Relaxed crystal structures

Ca2SnGeTe4 (R-3m), relaxed in r2SCAN:
{"group": "R-3m", "cell": {"a": 4.444, "c": 44.091}, "sites": [["Ca", "6c", 0, 0, 0.2476], ["Sn", "3a", 0, 0, 0], ["Ge", "3b", 0, 0, 0.5], ["Te", "6c", 0, 0, 0.1288], ["Te", "6c", 0, 0, 0.3765]]}

CaSnTe2 (R-3m), relaxed in r2SCAN:
{"group": "R-3m", "cell": {"a": 4.518, "c": 22.347}, "sites": [["Ca", "3b", 0, 0, 0.5], ["Sn", "3a", 0, 0, 0], ["Te", "6c", 0, 0, 0.2495]]}

SrCa2SnTe4 (I4/mmm), relaxed in r2SCAN:
{"group": "I4/mmm", "cell": {"a": 6.47, "c": 12.983}, "sites": [["Sn", "2a", 0, 0, 0], ["Sr", "2b", 0, 0, 0.5], ["Ca", "4d", 0, 0.5, 0.25], ["Te", "4c", 0, 0.5, 0], ["Te", "4e", 0, 0, 0.245]]}

SrCa2SnTe4 (Fmm2), relaxed in r2SCAN:
{"group": "Fmm2", "cell": {"a": 12.982, "b": 9.171, "c": 9.179}, "sites": [["Sn", "4a", 0, 0, 0.016], ["Sr", "4a", 0, 0, 0.5001], ["Ca", "8b", 0.25, 0.25, 0.248], ["Te", "8c", 0, 0.244, 0.2443], ["Te", "8d", 0.2453, 0, -0.0011]]}

PbSnGe2Se4 (Pm), relaxed in r2SCAN:
{"group": "Pm", "cell": {"a": 11.604, "b": 4.001, "c": 4.661, "beta": 89.72}, "sites": [["Ge", "1a", 0.125, 0, 0.12], ["Sn", "1b", 0.3738, 0.5, 0.6022], ["Pb", "1a", 0.629, 0, 0.3684], ["Ge", "1b", 0.8791, 0.5, 0.8421], ["Se", "1a", 0.3439, 0, -0.0034], ["Se", "1b", 0.1461, 0.5, 0.4755], ["Se", "1a", 0.8698, 0, 0.4838], ["Se", "1b", 0.6627, 0.5, 0.937]]}

MgAl2SnSb4 (I-4), relaxed in r2SCAN:
{"group": "I-4", "cell": {"a": 6.355, "c": 12.64}, "sites": [["Al", "2a", 0, 0, 0], ["Al", "2c", 0, 0.5, 0.25], ["Sn", "2b", 0, 0, 0.5], ["Mg", "2d", 0, 0.5, 0.75], ["Sb", "8g", 0.2475, 0.2317, 0.8723]]}

Sr2PbSnTe4 (R-3m), relaxed in r2SCAN:
{"group": "R-3m", "cell": {"a": 4.661, "c": 45.929}, "sites": [["Sr", "6c", 0, 0, 0.2507], ["Sn", "3a", 0, 0, 0], ["Pb", "3b", 0, 0, 0.5], ["Te", "6c", 0, 0, 0.1255], ["Te", "6c", 0, 0, 0.3728]]}

SrCa2SnTe4 (Pmm2), relaxed in r2SCAN:
{"group": "Pmm2", "cell": {"a": 4.571, "b": 12.988, "c": 4.596}, "sites": [["Sn", "1a", 0, 0, 0.033], ["Te", "1c", 0.5, 0, 0.4813], ["Te", "2g", 0, 0.2452, 0.0005], ["Ca", "2h", 0.5, 0.248, 0.4992], ["Sr", "1b", 0, 0.5, 0.0037], ["Te", "1d", 0.5, 0.5, 0.5035]]}

Cu2MgSnSe4 (I-4), relaxed in r2SCAN:
{"group": "I-4", "cell": {"a": 5.754, "c": 11.596}, "sites": [["Cu", "2a", 0, 0, 0], ["Cu", "2c", 0, 0.5, 0.25], ["Sn", "2b", 0, 0, 0.5], ["Mg", "2d", 0, 0.5, 0.75], ["Se", "8g", 0.25, 0.2266, 0.8739]]}

SrCa2SnTe4 (Cm), relaxed in r2SCAN:
{"group": "Cm", "cell": {"a": 9.203, "b": 9.179, "c": 6.479, "beta": 89.8}, "sites": [["Sn", "2a", 0.015, 0, 0.015], ["Sr", "2a", 0.4938, 0, -0.0019], ["Ca", "4b", 0.2427, 0.2493, 0.4978], ["Te", "4b", 0.2385, 0.2439, -0.0011], ["Te", "2a", -0.0065, 0, 0.4917], ["Te", "2a", 0.4936, 0, 0.4982]]}
